Relaxed surfaces of GdSnNi2 (P63/mmc)

Miller indices refer to the conventional cell with roughly a = 4.3 Å, c = 8.5 Å. A slab's termination, or an adsorbate's site, needn't be the most stable one. Unless it was free, the lattice is the bulk crystal's, which may come from another functional.

A (10-12) slab (16 Gd, 32 Ni and 16 Sn atoms, net moment 114.2 μB), relaxed in r2SCAN:
64
Lattice="4.3338 0 0 0 23.1664 0 0 0 26.9144" pbc="T T F"
Ni 0 1.616 7.989
Ni 2.167 3.272 8.153
Gd 0 21.491 8.643
Gd 0 9.967 8.829
Sn 2.167 0.867 8.96
Sn 0 18.246 9.019
Ni 2.167 19.612 8.992
Sn 0 6.682 9.111
Ni 2.167 8.046 9.077
Sn 2.167 12.526 9.204
Gd 0 14.911 9.635
Ni 2.167 5.423 9.677
Ni 2.167 17.09 9.748
Gd 0 3.434 9.826
Ni 0 0.48 10.37
Ni 2.167 21.861 10.407
Ni 2.167 10.32 10.569
Ni 0 12.167 10.595
Ni 0 17.044 11.351
Ni 0 5.641 11.558
Gd 2.167 7.587 11.641
Gd 2.167 19.146 11.571
Sn 2.167 15.821 12
Sn 0 21.671 11.95
Sn 2.167 4.385 12.106
Sn 0 10.077 12.077
Gd 2.167 0.981 12.387
Ni 0 14.527 12.51
Ni 0 3.058 12.617
Gd 2.167 12.55 12.566
Ni 2.167 21.37 13.327
Ni 2.167 9.726 13.433
Ni 0 19.581 13.481
Ni 0 7.937 13.587
Ni 2.167 3.084 14.297
Gd 0 16.758 14.349
Ni 2.167 14.781 14.405
Gd 0 5.16 14.527
Sn 0 1.756 14.809
Sn 2.167 19.231 14.837
Sn 0 13.486 14.915
Sn 2.167 7.637 14.964
Gd 0 10.162 15.343
Gd 0 21.72 15.274
Ni 2.167 0.5 15.356
Ni 2.167 12.264 15.563
Ni 2.167 17.14 16.319
Ni 0 18.987 16.345
Ni 2.167 5.661 16.545
Ni 0 7.447 16.507
Gd 2.167 2.707 17.088
Ni 0 0.718 17.237
Ni 0 12.218 17.167
Gd 2.167 14.396 17.279
Sn 0 16.781 17.71
Ni 0 21.262 17.838
Sn 2.167 22.626 17.803
Ni 0 9.696 17.922
Sn 2.167 11.062 17.895
Sn 0 5.274 17.955
Gd 2.167 19.34 18.086
Gd 2.167 7.816 18.271
Ni 0 2.869 18.762
Ni 2.167 4.525 18.925

A (10-14) slab (12 Gd, 24 Ni and 12 Sn atoms, net moment 86.1 μB), relaxed in r2SCAN:
48
Lattice="4.3338 0 0 0 17.4127 0 0 0 26.2889" pbc="T T F"
Gd 2.167 4.4 7.926
Sn 2.167 16.409 8.229
Sn 2.167 7.612 8.309
Ni 2.167 1.526 8.386
Ni 0 6.24 8.582
Ni 0 8.891 8.712
Gd 2.167 10.806 8.938
Ni 0 15.413 9.143
Ni 2.167 14.031 9.164
Gd 0 0.997 9.77
Sn 0 13.034 10.023
Ni 2.167 5.76 10.186
Ni 2.167 3.012 10.33
Sn 0 4.385 10.401
Ni 0 10.566 10.731
Gd 0 7.64 11.017
Ni 2.167 12.382 11.322
Gd 2.167 15.367 11.424
Sn 2.167 9.947 12.126
Sn 2.167 1.303 12.272
Ni 0 2.674 12.309
Ni 0 17.351 12.463
Gd 2.167 4.517 12.976
Ni 2.167 7.459 12.963
Ni 0 9.185 13.326
Gd 0 12.127 13.312
Ni 2.167 16.705 13.826
Ni 2.167 13.97 13.98
Sn 0 15.341 14.017
Sn 0 6.698 14.163
Gd 0 1.277 14.865
Ni 0 4.262 14.967
Gd 2.167 9.004 15.271
Ni 2.167 6.079 15.558
Sn 2.167 12.259 15.888
Ni 0 13.632 15.959
Ni 0 10.884 16.103
Sn 2.167 3.61 16.266
Gd 2.167 15.647 16.519
Ni 2.167 1.231 17.146
Ni 0 2.613 17.125
Gd 0 5.838 17.351
Ni 2.167 7.754 17.577
Ni 2.167 10.404 17.707
Ni 0 15.118 17.902
Sn 0 9.033 17.98
Sn 0 0.235 18.06
Gd 0 12.244 18.363

A (10-14) slab (18 Gd, 36 Ni and 18 Sn atoms, net moment 129.4 μB), relaxed in r2SCAN:
72
Lattice="4.3338 0 0 0 17.4127 0 0 0 31.9933" pbc="T T F"
Gd 2.167 4.474 7.859
Ni 2.167 1.557 8.284
Sn 2.167 7.689 8.287
Sn 2.167 16.423 8.344
Ni 0 6.321 8.542
Ni 0 8.955 8.733
Gd 2.167 10.853 9.009
Ni 2.167 14.054 9.266
Ni 0 15.486 9.336
Gd 0 1.084 9.681
Ni 2.167 5.808 10.128
Sn 0 13.067 10.124
Ni 2.167 3.037 10.254
Sn 0 4.425 10.3
Ni 0 10.594 10.807
Gd 0 7.688 11.021
Ni 2.167 12.381 11.391
Gd 2.167 15.362 11.541
Sn 2.167 1.28 12.198
Ni 0 2.663 12.169
Sn 2.167 9.961 12.208
Ni 0 17.288 12.335
Gd 2.167 4.54 12.842
Ni 2.167 7.49 12.974
Ni 0 9.213 13.412
Gd 0 12.144 13.407
Ni 2.167 16.812 13.977
Sn 0 6.708 14.134
Ni 2.167 13.977 14.127
Sn 0 15.39 14.089
Gd 0 1.268 14.729
Ni 0 4.2 14.781
Ni 2.167 5.956 15.311
Gd 2.167 8.916 15.396
Ni 0 13.564 15.912
Sn 2.167 3.468 15.997
Sn 2.167 12.175 15.997
Ni 0 10.786 16.081
Gd 2.167 15.434 16.597
Ni 2.167 0.981 16.682
Ni 0 2.737 17.212
Gd 0 5.669 17.264
Sn 0 0.229 17.86
Sn 0 8.959 17.905
Ni 2.167 10.372 17.867
Ni 2.167 7.538 18.016
Gd 0 12.205 18.587
Ni 0 15.136 18.581
Ni 2.167 16.859 19.02
Gd 2.167 2.397 19.151
Ni 0 7.062 19.658
Ni 0 4.274 19.825
Sn 2.167 5.657 19.796
Sn 2.167 14.388 19.785
Gd 2.167 8.988 20.453
Ni 2.167 11.968 20.602
Gd 0 16.661 20.972
Ni 0 13.756 21.187
Sn 0 2.512 21.693
Ni 2.167 3.9 21.739
Ni 2.167 1.129 21.866
Sn 0 11.282 21.87
Gd 0 5.852 22.313
Ni 0 8.864 22.657
Ni 2.167 10.296 22.728
Gd 2.167 13.497 22.984
Ni 0 15.394 23.26
Ni 0 0.616 23.452
Sn 2.167 7.926 23.649
Ni 2.167 5.38 23.709
Sn 2.167 16.66 23.706
Gd 2.167 2.463 24.135

A (10-12) slab (8 Gd, 16 Ni and 8 Sn atoms, net moment 57.3 μB), relaxed in r2SCAN with the first 12 atoms held:
32
Lattice="4.3338 0 0 0 11.5832 0 0 0 25.9616" pbc="T T F"
Ni 0 5.598 11.501
Gd 2.167 7.588 11.552
Sn 2.167 4.287 12.028
Sn 0 10.078 12.028
Gd 2.167 0.986 12.504
Ni 0 2.975 12.555
Ni 2.167 9.768 13.407
Ni 0 7.956 13.508
Ni 2.167 3.166 14.36
Gd 0 5.156 14.41
Sn 0 1.855 14.886
Sn 2.167 7.646 14.886
Ni 0 1.505 8.003
Ni 2.167 3.195 8.107
Gd 0 9.911 8.715
Sn 2.167 0.852 9.05
Sn 0 6.639 9.047
Ni 2.167 8.014 8.996
Ni 2.167 5.39 9.629
Gd 0 3.406 9.76
Ni 0 0.502 10.479
Ni 2.167 10.286 10.488
Gd 0 10.148 15.297
Ni 2.167 0.628 15.505
Ni 2.167 5.556 16.371
Ni 0 7.39 16.385
Ni 0 0.596 17.141
Gd 2.167 2.773 17.237
Sn 0 5.17 17.754
Sn 2.167 11 17.841
Ni 0 9.642 17.859
Gd 2.167 7.721 18.135

A (20-25) slab (18 Gd, 36 Ni and 18 Sn atoms, net moment 128.9 μB), relaxed in r2SCAN with the first 27 atoms held:
72
Lattice="4.3338 0 0 2.1669 25.7576 0 0 0 26.7347" pbc="T T F"
Ni 2.167 16.193 11.332
Ni 2.167 9.525 11.546
Ni 4.334 11.338 11.647
Sn 2.167 23.31 11.597
Ni 4.334 4.67 11.862
Gd 2.167 6.642 12.132
Sn 2.167 3.309 12.24
Gd 4.334 25.733 12.347
Ni 4.334 1.947 12.618
Ni 2.167 21.037 12.832
Sn 4.334 9.064 12.882
Ni 4.334 22.849 12.933
Ni 4.334 16.182 13.147
Gd 2.167 18.154 13.418
Sn 2.167 14.82 13.525
Gd 2.167 11.487 13.632
Ni 4.334 13.458 13.903
Ni 4.334 6.791 14.117
Ni 2.167 8.603 14.218
Sn 4.334 20.576 14.168
Ni 2.167 1.936 14.433
Gd 4.334 3.908 14.703
Sn 4.334 0.574 14.81
Gd 2.167 22.998 14.918
Ni 4.334 24.97 15.188
Ni 4.334 18.303 15.403
Sn 2.167 6.33 15.453
Ni 4.334 0.992 7.939
Sn 4.334 14.71 7.924
Ni 2.167 2.672 8.215
Sn 2.167 20.31 8.283
Gd 2.167 23.577 8.293
Ni 4.334 21.66 8.421
Gd 2.167 16.995 8.463
Ni 4.334 19.064 8.838
Sn 2.167 0.25 8.929
Ni 2.167 13.992 9.027
Ni 4.334 12.489 9.176
Sn 4.334 6.004 9.555
Gd 4.334 9.293 9.634
Ni 2.167 7.373 9.655
Gd 4.334 2.705 9.882
Ni 2.167 4.687 9.98
Ni 4.334 23.687 10.095
Sn 2.167 11.712 10.207
Ni 2.167 25.497 10.309
Ni 2.167 18.83 10.468
Sn 4.334 17.513 10.904
Gd 4.334 20.865 10.917
Gd 4.334 14.197 11.145
Ni 2.167 20.184 15.659
Ni 2.167 13.497 15.821
Gd 4.334 15.409 15.947
Gd 4.334 8.773 16.139
Sn 4.334 12.096 16.093
Ni 2.167 10.819 16.576
Ni 2.167 4.095 16.702
Ni 4.334 5.916 16.928
Sn 2.167 17.908 16.851
Ni 2.167 24.85 16.919
Gd 2.167 1.212 17.221
Ni 2.167 22.239 17.395
Gd 4.334 20.316 17.455
Sn 4.334 23.608 17.483
Ni 2.167 15.484 17.662
Ni 4.334 17.115 17.867
Sn 4.334 3.543 18.023
Ni 4.334 10.658 18.232
Gd 2.167 12.701 18.458
Ni 4.334 8.022 18.623
Gd 2.167 6.063 18.684
Sn 2.167 9.378 18.77

A (20-25) slab (18 Gd, 36 Ni and 18 Sn atoms, net moment 130 μB), relaxed in r2SCAN with the first 27 atoms held:
72
Lattice="4.3338 0 0 2.1669 25.7576 0 0 0 27.05" pbc="T T F"
Ni 2.167 9.525 11.546
Ni 4.334 11.338 11.647
Sn 2.167 23.31 11.597
Ni 4.334 4.67 11.862
Gd 2.167 6.642 12.132
Sn 2.167 3.309 12.24
Gd 4.334 25.733 12.347
Ni 4.334 1.947 12.618
Ni 2.167 21.037 12.832
Sn 4.334 9.064 12.882
Ni 4.334 22.849 12.933
Ni 4.334 16.182 13.147
Gd 2.167 18.154 13.418
Sn 2.167 14.82 13.525
Gd 2.167 11.487 13.632
Ni 4.334 13.458 13.903
Ni 4.334 6.791 14.117
Ni 2.167 8.603 14.218
Sn 4.334 20.576 14.168
Ni 2.167 1.936 14.433
Gd 4.334 3.908 14.703
Sn 4.334 0.574 14.81
Gd 2.167 22.998 14.918
Ni 4.334 24.97 15.188
Ni 4.334 18.303 15.403
Sn 2.167 6.33 15.453
Ni 2.167 20.115 15.504
Sn 4.334 14.713 7.925
Ni 4.334 0.653 7.958
Sn 2.167 20.318 8.288
Gd 2.167 23.587 8.313
Ni 4.334 21.663 8.44
Gd 2.167 17.001 8.454
Ni 4.334 19.07 8.837
Sn 2.167 0.255 8.997
Ni 2.167 14.007 9.036
Ni 4.334 12.496 9.18
Sn 4.334 6.057 9.576
Gd 4.334 9.33 9.628
Ni 2.167 7.416 9.663
Gd 4.334 2.733 9.835
Ni 2.167 4.803 10.132
Ni 4.334 23.689 10.147
Sn 2.167 11.727 10.217
Ni 2.167 25.577 10.387
Ni 2.167 18.828 10.463
Sn 4.334 17.514 10.901
Gd 4.334 20.855 10.926
Gd 4.334 14.202 11.148
Ni 2.167 16.192 11.296
Ni 2.167 13.507 15.822
Gd 4.334 15.415 15.946
Gd 4.334 8.791 16.128
Sn 4.334 12.108 16.094
Ni 2.167 10.835 16.578
Ni 2.167 4.081 16.678
Sn 2.167 17.913 16.847
Ni 4.334 5.978 16.909
Ni 2.167 24.839 16.919
Gd 2.167 1.16 17.215
Gd 4.334 20.303 17.419
Ni 2.167 22.218 17.385
Sn 4.334 23.582 17.474
Ni 2.167 15.493 17.66
Ni 4.334 17.132 17.865
Sn 4.334 3.657 18.061
Ni 4.334 10.678 18.232
Gd 2.167 12.721 18.46
Ni 4.334 8.053 18.617
Gd 2.167 6.113 18.732
Sn 2.167 9.409 18.777
Ni 2.167 3.26 19.092

A (10-13) slab (10 Gd, 20 Ni and 10 Sn atoms, net moment 71.8 μB), relaxed in r2SCAN with the first 16 atoms held:
40
Lattice="4.3338 0 0 2.1669 14.3039 0 0 0 26.0504" pbc="T T F"
Sn 4.334 14.07 11.416
Ni 2.167 6.831 12.319
Gd 4.334 2.111 12.381
Ni 4.334 11.695 12.442
Sn 4.334 5.441 12.574
Ni 2.167 13.491 12.705
Ni 2.167 4.051 12.828
Gd 4.334 8.771 12.766
Sn 2.167 11.116 13.731
Ni 4.334 3.877 14.634
Gd 4.334 13.461 14.695
Ni 2.167 8.741 14.756
Sn 2.167 2.487 14.888
Ni 4.334 10.536 15.02
Ni 4.334 1.096 15.142
Gd 2.167 5.816 15.081
Gd 4.334 7.935 7.847
Sn 4.334 11.262 7.808
Ni 2.167 3.53 8.033
Gd 2.167 0.22 8.137
Ni 2.167 12.603 8.087
Ni 2.167 9.962 8.254
Ni 4.334 5.11 8.397
Sn 4.334 2.606 8.928
Ni 4.334 0.235 9.941
Ni 4.334 9.66 9.878
Gd 2.167 5.023 10.118
Ni 2.167 2.022 10.265
Sn 2.167 8.349 10.256
Ni 4.334 6.935 10.407
Gd 2.167 11.671 10.514
Sn 4.334 8.223 16.154
Ni 2.167 0.809 16.857
Gd 2.167 10.556 16.942
Ni 2.167 7.375 17.148
Ni 4.334 12.466 17.078
Ni 4.334 5.864 17.182
Sn 2.167 13.819 17.295
Gd 4.334 2.836 17.354
Sn 2.167 5.056 18.232

A (21-32) slab (16 Gd, 32 Ni and 16 Sn atoms, net moment 115.2 μB), relaxed in r2SCAN:
64
Lattice="9.8289 0 0 3.8217 10.8104 0 0 0 26.2311" pbc="T T F"
Ni 7.918 6.788 8.066
Gd 1.996 1.077 8.294
Sn 5.029 2.505 8.342
Sn 11.735 7.984 8.399
Ni 3.726 9.787 8.545
Gd 7.829 4.199 8.714
Ni 10.095 6.099 8.803
Ni 4.434 0.19 9.173
Ni 6.086 9.216 9.167
Gd 2.886 5.009 9.448
Sn 8.865 1.148 9.599
Ni 10.477 3.176 9.647
Sn 5.885 6.677 9.608
Gd 8.802 8.256 10.043
Ni 11.243 9.91 10.013
Ni 5.453 4.17 10.294
Ni 3.285 2.344 10.351
Ni 11.389 7.257 10.894
Gd 3.886 9.008 10.987
Sn 9.859 5.197 11.128
Sn 6.782 10.617 11.146
Gd 5.924 1.376 11.29
Ni 8.261 3.123 11.255
Ni 4.34 6.286 11.702
Ni 6.487 8.088 11.786
Ni 8.452 0.499 12.138
Gd 0.996 2.216 12.216
Sn 3.928 3.861 12.398
Sn 10.787 9.222 12.464
Gd 6.875 5.369 12.613
Ni 9.234 7.163 12.682
Ni 3.589 1.388 13.041
Ni 5.285 10.243 13.19
Ni 9.468 4.467 13.549
Gd 11.827 6.262 13.618
Sn 7.915 2.409 13.767
Sn 4.946 7.77 13.833
Gd 7.878 9.415 14.015
Ni 6.428 0.321 14.093
Ni 2.387 3.543 14.445
Ni 4.534 5.345 14.529
Gd 12.778 10.255 14.941
Ni 10.442 8.507 14.976
Sn 2.091 1.014 15.085
Sn 8.844 6.433 15.103
Gd 4.987 2.623 15.244
Ni 7.313 4.373 15.337
Ni 3.42 7.46 15.937
Ni 5.589 9.286 15.88
Ni 7.459 1.72 16.218
Gd 9.901 3.374 16.188
Sn 2.988 4.954 16.623
Ni 8.225 8.455 16.584
Sn 9.837 10.482 16.632
Gd 5.987 6.621 16.783
Ni 0.618 0.63 17.058
Ni 2.787 2.415 17.064
Ni 8.608 5.531 17.428
Gd 10.873 7.432 17.517
Ni 5.148 1.844 17.686
Sn 6.967 3.646 17.832
Sn 3.844 9.125 17.889
Gd 6.878 10.553 17.938
Ni 10.784 4.843 18.165

A (21-31) slab (16 Gd, 32 Ni and 16 Sn atoms, net moment 116.3 μB), relaxed in r2SCAN with the first 24 atoms held:
64
Lattice="9.8289 0 0 5.0518 10.4235 0 0 0 26.4678" pbc="T T F"
Sn 8.873 0.463 11.191
Ni 11.287 4.272 11.32
Ni 4.462 8.351 11.554
Gd 4.028 5.45 11.775
Sn 3.004 2.277 11.892
Gd 7.031 9.529 12.008
Ni 6.597 6.627 12.23
Ni 4.549 0.283 12.463
Sn 6.963 4.092 12.592
Ni 9.376 7.901 12.721
Ni 7.328 1.557 12.954
Gd 11.946 9.078 13.176
Sn 10.922 5.906 13.292
Gd 9.898 2.734 13.409
Ni 14.515 10.256 13.63
Ni 2.638 3.912 13.864
Sn 5.052 7.721 13.993
Ni 2.413 1.106 14.122
Ni 5.417 5.185 14.355
Gd 4.983 2.284 14.576
Sn 9.011 9.535 14.693
Gd 7.987 6.363 14.81
Ni 7.553 3.461 15.031
Ni 10.556 7.541 15.264
Sn 4.134 1.845 7.709
Gd 8.098 9.135 7.959
Sn 7.861 3.617 8.348
Ni 8.021 6.199 8.364
Ni 10.735 10.421 8.511
Ni 10.192 7.343 8.725
Ni 7.955 1.11 8.894
Sn 11.866 5.437 9.032
Gd 12.931 8.629 9.029
Gd 10.773 2.21 9.183
Ni 3.364 3.349 9.601
Ni 5.815 9.785 9.581
Sn 6.082 7.243 9.704
Ni 3.267 0.618 9.878
Ni 6.505 4.787 10.158
Gd 5.9 1.884 10.468
Sn 10.001 9.097 10.524
Gd 8.99 5.874 10.717
Ni 8.514 2.992 10.824
Ni 11.635 7.106 11.048
Sn 7.951 0.932 15.412
Ni 10.232 4.73 15.55
Ni 13.354 8.83 15.762
Gd 3.022 5.953 15.868
Sn 2.013 2.723 16.054
Gd 6.167 9.894 16.21
Ni 5.508 7.028 16.43
Ni 3.702 0.77 16.717
Sn 5.95 4.566 16.874
Ni 8.658 8.431 16.884
Ni 6.193 2.009 17.016
Gd 11.064 9.594 17.364
Gd 8.927 3.201 17.563
Sn 9.98 6.388 17.584
Ni 8.819 0.262 17.706
Ni 11.67 4.49 17.852
Ni 1.122 1.463 18.029
Ni 4.032 5.607 18.216
Sn 4.105 8.182 18.242
Gd 3.915 2.683 18.567

A (20-23) slab (14 Gd, 28 Ni and 14 Sn atoms, net moment 100.9 μB), relaxed in r2SCAN with the first 17 atoms held:
56
Lattice="4.3338 0 0 2.1669 20.9303 0 0 0 26.7588" pbc="T T F"
Sn 2.167 16.892 11.777
Ni 4.334 1.581 12.394
Gd 2.167 8.623 12.436
Ni 4.334 15.665 12.477
Sn 4.334 11.155 12.568
Ni 4.334 6.645 12.658
Gd 2.167 13.687 12.699
Ni 4.334 20.729 12.741
Sn 2.167 5.418 13.359
Ni 2.167 11.036 13.976
Gd 4.334 18.078 14.018
Ni 4.334 4.19 14.059
Sn 2.167 20.611 14.149
Ni 2.167 16.101 14.24
Gd 2.167 2.212 14.281
Ni 4.334 9.255 14.323
Sn 4.334 14.873 14.94
Gd 2.167 1.142 7.793
Sn 4.334 3.689 7.83
Ni 2.167 20.243 8.324
Sn 4.334 18.886 8.521
Ni 2.167 3.48 9.158
Gd 4.334 10.667 9.35
Sn 2.167 13.254 9.38
Ni 2.167 17.829 9.374
Ni 4.334 1.718 9.536
Gd 4.334 15.66 9.56
Ni 2.167 8.798 9.866
Sn 4.334 7.447 10.093
Ni 4.334 13.038 10.823
Ni 2.167 6.319 10.882
Gd 2.167 20.087 10.93
Sn 2.167 1.741 11.014
Ni 2.167 11.229 11.015
Ni 4.334 18.023 11.005
Gd 4.334 4.27 11.101
Gd 4.333 6.588 15.645
Sn 2.167 9.117 15.673
Ni 2.167 13.642 15.653
Ni 4.334 20.601 15.708
Gd 4.334 11.68 15.809
Ni 2.167 4.605 15.877
Ni 2.167 18.815 15.94
Sn 4.333 3.45 16.633
Ni 2.166 2.098 16.869
Gd 2.167 16.027 17.088
Ni 4.334 9.106 17.206
Ni 2.166 7.241 17.294
Gd 4.334 0.253 17.415
Sn 4.333 18.643 17.407
Ni 4.334 14.066 17.462
Sn 2.167 12.89 18.198
Ni 4.334 11.505 18.423
Ni 2.166 18.168 18.546
Ni 4.334 16.467 18.686
Gd 2.167 9.686 18.797
